Relaxed surfaces of V2W3O14 (Pmmn)

Miller indices refer to the conventional cell with roughly a = 34.2 Å, b = 3.7 Å, c = 4.0 Å. A slab's termination, or an adsorbate's site, needn't be the most stable one. Unless it was free, the lattice is the bulk crystal's, which may come from another functional.

A (001) slab (84 O, 12 V and 18 W atoms), relaxed in r2SCAN+rVV10:
114
Lattice="3.7235 0 0 0 33.8891 0 0 0 26.7503" pbc="T T F"
O 2.793 4.766 7.248
O 2.793 12.179 7.248
O 0.931 18.075 7.23
O 0.931 32.758 7.23
O 0.931 25.417 7.282
V 0.931 18.082 8.787
V 0.931 32.752 8.787
W 2.793 4.731 8.93
W 2.793 12.213 8.93
W 0.931 25.417 8.965
O 2.793 2.797 9.186
O 2.793 6.661 9.23
O 2.793 10.284 9.23
O 2.793 14.148 9.186
O 2.793 17.714 9.17
O 0.931 19.867 9.165
O 0.931 23.483 9.24
O 0.931 27.35 9.24
O 0.931 30.967 9.165
O 2.793 33.12 9.17
O 0.931 0.765 9.294
O 0.931 4.711 9.286
O 0.931 8.472 9.326
O 0.931 12.233 9.286
O 0.931 16.179 9.294
O 2.793 21.662 9.327
O 2.793 25.417 9.315
O 2.793 29.172 9.327
V 2.793 1.127 9.715
W 2.793 8.472 9.708
V 2.793 15.817 9.715
W 0.931 21.669 9.703
W 0.931 29.164 9.703
O 2.793 1.166 11.293
O 2.793 4.768 11.299
O 2.793 12.177 11.299
O 2.793 15.779 11.293
O 0.931 25.417 11.312
O 2.793 8.472 11.426
O 0.931 18.153 11.391
O 0.931 21.644 11.419
O 0.931 29.189 11.419
O 0.931 32.68 11.391
W 2.793 4.734 13.021
W 2.793 12.211 13.021
V 0.931 18.088 12.97
W 0.931 25.417 13.038
V 0.931 32.745 12.97
O 2.793 2.861 13.327
O 0.931 4.718 13.328
O 0.931 12.226 13.328
O 2.793 14.083 13.327
O 2.793 17.721 13.336
O 2.793 25.417 13.338
O 2.793 33.113 13.336
O 0.931 0.777 13.415
O 2.793 6.6 13.39
O 0.931 8.472 13.413
O 2.793 10.345 13.39
O 0.931 16.168 13.415
O 0.931 19.806 13.423
O 2.793 21.663 13.423
O 0.931 23.544 13.361
O 0.931 27.289 13.361
O 2.793 29.171 13.423
O 0.931 31.028 13.423
W 2.793 8.472 13.712
W 0.931 21.678 13.73
W 0.931 29.155 13.73
V 2.793 1.144 13.78
V 2.793 15.801 13.78
O 2.793 4.7 15.331
O 2.793 12.245 15.331
O 0.931 25.417 15.324
O 2.793 1.209 15.36
O 2.793 8.472 15.438
O 2.793 15.736 15.36
O 0.931 18.11 15.457
O 0.931 21.712 15.452
O 0.931 29.121 15.452
O 0.931 32.723 15.457
W 2.793 4.725 17.047
W 2.793 12.22 17.047
V 0.931 18.072 17.035
W 0.931 25.417 17.043
V 0.931 32.762 17.035
O 0.931 4.717 17.423
O 0.931 8.472 17.435
O 0.931 12.227 17.423
O 2.793 25.417 17.425
O 2.793 6.539 17.51
O 2.793 10.406 17.51
O 2.793 17.71 17.457
O 2.793 21.656 17.465
O 0.931 23.606 17.521
O 0.931 27.228 17.521
O 2.793 29.178 17.465
O 2.793 33.124 17.457
O 0.931 0.769 17.581
O 2.793 2.923 17.585
O 2.793 14.022 17.585
O 0.931 16.175 17.581
O 0.931 19.741 17.565
O 0.931 31.092 17.565
W 2.793 8.472 17.785
W 0.931 21.676 17.82
W 0.931 29.158 17.82
V 2.793 1.137 17.963
V 2.793 15.807 17.963
O 2.793 1.131 19.52
O 2.793 8.472 19.468
O 2.793 15.814 19.52
O 0.931 21.71 19.502
O 0.931 29.124 19.502

A (100) slab (28 O, 4 V and 6 W atoms), relaxed in r2SCAN+rVV10:
38
Lattice="3.7235 0 0 0 3.9764 0 0 0 47.0601" pbc="T T F"
O 2.793 0.166 7.376
O 0.931 2.234 7.461
V 0.931 3.815 7.713
O 0.931 0.01 9.45
O 2.793 0.001 11.326
W 0.931 0.275 11.325
O 0.931 2.015 11.333
O 0.931 3.969 13.195
O 0.931 1.942 15.064
W 0.931 3.681 15.066
O 2.793 3.953 15.067
O 0.931 3.969 16.936
O 2.793 0.014 18.823
W 0.931 0.284 18.806
O 0.931 2.024 18.789
O 0.931 3.975 20.676
O 0.931 2 22.381
V 0.931 3.583 22.401
O 2.793 3.938 22.744
O 0.931 0.039 24.316
V 2.793 0.394 24.659
O 2.793 1.976 24.679
O 2.793 0.002 26.384
O 0.931 3.962 28.237
O 2.793 1.952 28.271
W 2.793 3.692 28.255
O 2.793 0.007 30.124
O 0.931 0.023 31.993
W 2.793 0.295 31.995
O 2.793 2.034 31.996
O 2.793 0.008 33.865
O 2.793 1.961 35.727
W 2.793 3.701 35.735
O 0.931 3.975 35.734
O 2.793 3.967 37.61
V 2.793 0.162 39.347
O 2.793 1.743 39.599
O 0.931 3.81 39.684

A (001) slab (140 O, 20 V and 30 W atoms), relaxed in r2SCAN+rVV10 with the first 62 atoms held:
190
Lattice="3.7235 0 0 0 33.8891 0 0 0 34.7032" pbc="T T F"
O 0.931 0.785 13.414
O 0.931 16.16 13.414
W 2.793 8.472 13.661
W 0.931 21.673 13.657
W 0.931 29.161 13.657
V 2.793 1.131 13.766
V 2.793 15.814 13.766
O 2.793 1.153 15.348
O 2.793 4.744 15.326
O 2.793 12.2 15.326
O 2.793 15.792 15.348
O 0.931 25.417 15.323
O 2.793 8.472 15.404
O 0.931 18.097 15.379
O 0.931 21.689 15.401
O 0.931 29.145 15.401
O 0.931 32.736 15.379
V 0.931 18.076 16.961
V 0.931 32.758 16.961
W 2.793 4.728 17.069
W 2.793 12.216 17.069
W 0.931 25.417 17.066
O 0.931 4.711 17.335
O 0.931 12.233 17.335
O 2.793 17.729 17.313
O 0.931 23.545 17.348
O 2.793 25.417 17.334
O 0.931 27.289 17.348
O 2.793 33.105 17.313
O 0.931 0.785 17.39
O 2.793 2.856 17.352
O 2.793 6.6 17.355
O 0.931 8.472 17.37
O 2.793 10.344 17.355
O 2.793 14.088 17.352
O 0.931 16.16 17.39
O 0.931 19.801 17.351
O 2.793 21.656 17.368
O 2.793 29.178 17.368
O 0.931 31.033 17.351
W 2.793 8.472 17.638
W 0.931 21.673 17.634
W 0.931 29.161 17.634
V 2.793 1.131 17.743
V 2.793 15.814 17.743
O 2.793 1.153 19.324
O 2.793 4.744 19.302
O 2.793 12.2 19.302
O 2.793 15.792 19.324
O 0.931 25.417 19.299
O 2.793 8.472 19.38
O 0.931 18.097 19.355
O 0.931 21.689 19.377
O 0.931 29.145 19.377
O 0.931 32.736 19.355
V 0.931 18.076 20.937
V 0.931 32.758 20.937
W 2.793 4.728 21.046
W 2.793 12.216 21.046
W 0.931 25.417 21.042
O 2.793 17.729 21.29
O 2.793 33.105 21.29
O 0.931 18.062 7.228
O 0.931 32.771 7.228
O 2.793 4.765 7.284
O 2.793 12.18 7.284
O 0.931 25.417 7.293
V 0.931 18.074 8.786
V 0.931 32.76 8.786
W 2.793 4.727 8.968
W 2.793 12.217 8.968
W 0.931 25.417 8.976
O 2.793 2.789 9.199
O 2.793 14.156 9.199
O 2.793 17.716 9.168
O 0.931 19.868 9.152
O 0.931 23.482 9.233
O 0.931 27.352 9.233
O 0.931 30.966 9.152
O 2.793 33.118 9.168
O 0.931 0.766 9.297
O 0.931 4.704 9.319
O 2.793 6.657 9.252
O 0.931 8.472 9.312
O 2.793 10.287 9.252
O 0.931 12.24 9.319
O 0.931 16.178 9.297
O 2.793 21.663 9.304
O 2.793 25.417 9.326
O 2.793 29.17 9.304
V 2.793 1.125 9.724
W 2.793 8.472 9.703
V 2.793 15.82 9.724
W 0.931 21.666 9.681
W 0.931 29.167 9.681
O 2.793 1.166 11.302
O 2.793 4.74 11.331
O 2.793 12.205 11.331
O 2.793 15.779 11.302
O 0.931 25.417 11.33
O 2.793 8.472 11.421
O 0.931 18.131 11.361
O 0.931 21.646 11.399
O 0.931 29.188 11.399
O 0.931 32.702 11.361
V 0.931 18.076 12.943
V 0.931 32.758 12.943
W 2.793 4.726 13.061
W 2.793 12.218 13.061
W 0.931 25.417 13.062
O 0.931 4.709 13.346
O 0.931 12.235 13.346
O 2.793 17.727 13.297
O 0.931 23.536 13.343
O 2.793 25.417 13.346
O 0.931 27.298 13.343
O 2.793 33.107 13.297
O 2.793 2.848 13.359
O 2.793 6.605 13.362
O 0.931 8.472 13.374
O 2.793 10.34 13.362
O 2.793 14.097 13.359
O 0.931 19.804 13.367
O 2.793 21.659 13.366
O 2.793 29.174 13.366
O 0.931 31.03 13.367
O 2.793 2.859 21.336
O 0.931 4.715 21.337
O 0.931 12.23 21.337
O 2.793 14.085 21.336
O 0.931 19.792 21.345
O 0.931 23.55 21.341
O 2.793 25.417 21.329
O 0.931 27.284 21.341
O 0.931 31.041 21.345
O 0.931 0.782 21.406
O 2.793 6.591 21.361
O 0.931 8.472 21.357
O 2.793 10.353 21.361
O 0.931 16.162 21.406
O 2.793 21.654 21.357
O 2.793 29.18 21.357
W 2.793 8.472 21.641
W 0.931 21.671 21.642
W 0.931 29.163 21.642
V 2.793 1.131 21.76
V 2.793 15.813 21.76
O 2.793 1.187 23.342
O 2.793 4.702 23.304
O 2.793 12.243 23.304
O 2.793 15.758 23.342
O 0.931 25.417 23.282
O 2.793 8.472 23.373
O 0.931 18.11 23.401
O 0.931 21.684 23.372
O 0.931 29.149 23.372
O 0.931 32.723 23.401
W 2.793 4.722 25.022
W 2.793 12.223 25.022
V 0.931 18.069 24.979
W 0.931 25.417 25
V 0.931 32.764 24.979
O 0.931 4.719 25.399
O 0.931 8.472 25.377
O 0.931 12.226 25.399
O 2.793 17.711 25.406
O 2.793 21.649 25.384
O 2.793 25.417 25.392
O 2.793 29.185 25.384
O 2.793 33.123 25.406
O 0.931 0.771 25.536
O 2.793 6.537 25.471
O 2.793 10.408 25.471
O 0.931 16.174 25.536
O 0.931 19.733 25.504
O 0.931 23.602 25.451
O 0.931 27.232 25.451
O 0.931 31.1 25.504
O 2.793 2.923 25.552
O 2.793 14.021 25.552
W 2.793 8.472 25.727
W 0.931 21.672 25.736
W 0.931 29.162 25.736
V 2.793 1.129 25.917
V 2.793 15.815 25.917
O 2.793 8.472 27.411
O 0.931 21.709 27.419
O 0.931 29.124 27.419
O 2.793 1.118 27.475
O 2.793 15.827 27.475
